Relaxed point defects in Gd3Ni (Pnma)

Each is one defect in a periodic cell, named by the atoms that it adds and removes. Nearby atoms may have rearranged, and its site needn't be the most stable one. Unless it was free, the lattice is the bulk crystal's, which may come from another functional.

One interstitial H atom (Gd12HNi4, net moment 93.8 μB), relaxed in r2SCAN with the lattice free:
17
Lattice="0.014 0.0097 6.3186 6.9583 -0.0003 0.0155 -0.0007 9.8799 0.0147" pbc="T T T"
Ni 4.304 7.403 0.469
Gd 0.34 2.448 1.008
Gd 2.293 5.613 1.118
Gd 2.286 9.195 1.128
Gd 5.772 5.608 2.074
Gd 5.755 9.178 2.099
Gd 3.814 2.458 2.189
Ni 0.841 7.407 2.74
H 3.508 9.867 3.184
Ni 6.176 2.448 3.614
Gd 3.202 7.397 4.165
Gd 1.261 0.677 4.255
Gd 1.245 4.247 4.28
Gd 4.73 0.66 5.226
Gd 4.724 4.242 5.236
Gd 6.676 7.407 5.346
Ni 2.713 2.452 5.885
